Relaxed crystal structures

Sr2LaCu3O7 (Pmmm), relaxed in r2SCAN:
{"group": "Pmmm", "cell": {"a": 3.762, "b": 3.882, "c": 11.553}, "sites": [["Sr", "2q", 0, 0, 0.3218], ["La", "1a", 0, 0, 0], ["Cu", "1h", 0.5, 0.5, 0.5], ["Cu", "2t", 0.5, 0.5, 0.1605], ["O", "1d", 0.5, 0, 0.5], ["O", "2r", 0, 0.5, 0.1371], ["O", "2s", 0.5, 0, 0.1418], ["O", "2t", 0.5, 0.5, 0.3417]]}

Pb2LaCu3O7 (Pmmm), relaxed in r2SCAN:
{"group": "Pmmm", "cell": {"a": 3.778, "b": 3.888, "c": 11.687}, "sites": [["Pb", "2q", 0, 0, 0.3253], ["La", "1a", 0, 0, 0], ["Cu", "1h", 0.5, 0.5, 0.5], ["Cu", "2t", 0.5, 0.5, 0.1603], ["O", "1d", 0.5, 0, 0.5], ["O", "2r", 0, 0.5, 0.1335], ["O", "2s", 0.5, 0, 0.139], ["O", "2t", 0.5, 0.5, 0.3428]]}

Pb2BiCu3O7 (Pmmm), relaxed in r2SCAN:
{"group": "Pmmm", "cell": {"a": 3.741, "b": 3.874, "c": 11.714}, "sites": [["Pb", "2q", 0, 0, 0.3256], ["Bi", "1a", 0, 0, 0], ["Cu", "1h", 0.5, 0.5, 0.5], ["Cu", "2t", 0.5, 0.5, 0.1573], ["O", "1d", 0.5, 0, 0.5], ["O", "2r", 0, 0.5, 0.1295], ["O", "2s", 0.5, 0, 0.1364], ["O", "2t", 0.5, 0.5, 0.3427]]}

Bi2Cu3PdO7 (P2/m), relaxed in r2SCAN:
{"group": "P2/m", "cell": {"a": 7.366, "b": 5.361, "c": 8.889, "beta": 107.45}, "sites": [["Bi", "2n", 0.1963, 0.5, 0.9022], ["Bi", "2m", 0.1769, 0, 0.2001], ["Pd", "2n", 0.4718, 0.5, 0.7267], ["Cu", "1d", 0.5, 0, 0], ["Cu", "1g", 0.5, 0, 0.5], ["Cu", "2m", 0.1695, 0, 0.6236], ["Cu", "2n", 0.8455, 0.5, 0.5626], ["O", "2i", 0, 0.2442, 0], ["O", "4o", 0.3954, 0.2458, 0.1091], ["O", "4o", 0.016, 0.2492, 0.6858], ["O", "4o", 0.3343, 0.2446, 0.5603]]}

Pb2Cu3PdO7 (P2/m), relaxed in r2SCAN:
{"group": "P2/m", "cell": {"a": 7.553, "b": 5.335, "c": 8.838, "beta": 111.45}, "sites": [["Pb", "2n", 0.1792, 0.5, 0.9059], ["Pb", "2m", 0.1831, 0, 0.2075], ["Pd", "2n", 0.4688, 0.5, 0.743], ["Cu", "1d", 0.5, 0, 0], ["Cu", "1g", 0.5, 0, 0.5], ["Cu", "2m", 0.1841, 0, 0.6311], ["Cu", "2n", 0.8572, 0.5, 0.5608], ["O", "2i", 0, 0.2572, 0], ["O", "4o", 0.3885, 0.2507, 0.0904], ["O", "4o", 0.0384, 0.2532, 0.6906], ["O", "4o", 0.3351, 0.2464, 0.5649]]}

AgBi2Cu3O7 (P2/m), relaxed in r2SCAN:
{"group": "P2/m", "cell": {"a": 7.129, "b": 5.37, "c": 9.199, "beta": 103.87}, "sites": [["Bi", "2n", 0.2272, 0.5, 0.9226], ["Bi", "2m", 0.1611, 0, 0.1929], ["Ag", "2n", 0.4966, 0.5, 0.6927], ["Cu", "1d", 0.5, 0, 0], ["Cu", "1g", 0.5, 0, 0.5], ["Cu", "2m", 0.1642, 0, 0.6066], ["Cu", "2n", 0.8705, 0.5, 0.584], ["O", "2i", 0, 0.2502, 0], ["O", "4o", 0.4008, 0.2449, 0.1039], ["O", "4o", 0.0416, 0.2474, 0.6959], ["O", "4o", 0.3035, 0.2374, 0.5201]]}

AgBi2Cu3O7 (P2/m), relaxed in HSE06:
{"group": "P2/m", "cell": {"a": 7.267, "b": 5.363, "c": 9.143, "beta": 102.86}, "sites": [["Bi", "2n", 0.2258, 0.5, 0.9265], ["Bi", "2m", 0.1525, 0, 0.1928], ["Ag", "2n", 0.4912, 0.5, 0.6969], ["Cu", "1d", 0.5, 0, 0], ["Cu", "1g", 0.5, 0, 0.5], ["Cu", "2m", 0.1644, 0, 0.6046], ["Cu", "2n", 0.8664, 0.5, 0.5801], ["O", "2i", 0, 0.2507, 0], ["O", "4o", 0.3893, 0.2454, 0.098], ["O", "4o", 0.0363, 0.2455, 0.6908], ["O", "4o", 0.3045, 0.2358, 0.5219]]}

PbCu3Ti2O7 (P63/mcm), relaxed in r2SCAN:
{"group": "P6_3/mcm", "cell": {"a": 5.571, "c": 11.711}, "sites": [["Ti", "4d", "1/3", "2/3", 0], ["Pb", "2b", 0, 0, 0], ["Cu", "6g", 0.3513, 0, 0.25], ["O", "12k", 0.4173, 0, 0.0928], ["O", "2a", 0, 0, 0.25]]}

Pb2Cu3InO7 (Pmmm), relaxed in r2SCAN:
{"group": "Pmmm", "cell": {"a": 3.658, "b": 3.818, "c": 11.609}, "sites": [["Pb", "2q", 0, 0, 0.3239], ["In", "1a", 0, 0, 0], ["Cu", "1h", 0.5, 0.5, 0.5], ["Cu", "2t", 0.5, 0.5, 0.147], ["O", "1d", 0.5, 0, 0.5], ["O", "2r", 0, 0.5, 0.1146], ["O", "2s", 0.5, 0, 0.1191], ["O", "2t", 0.5, 0.5, 0.3398]]}
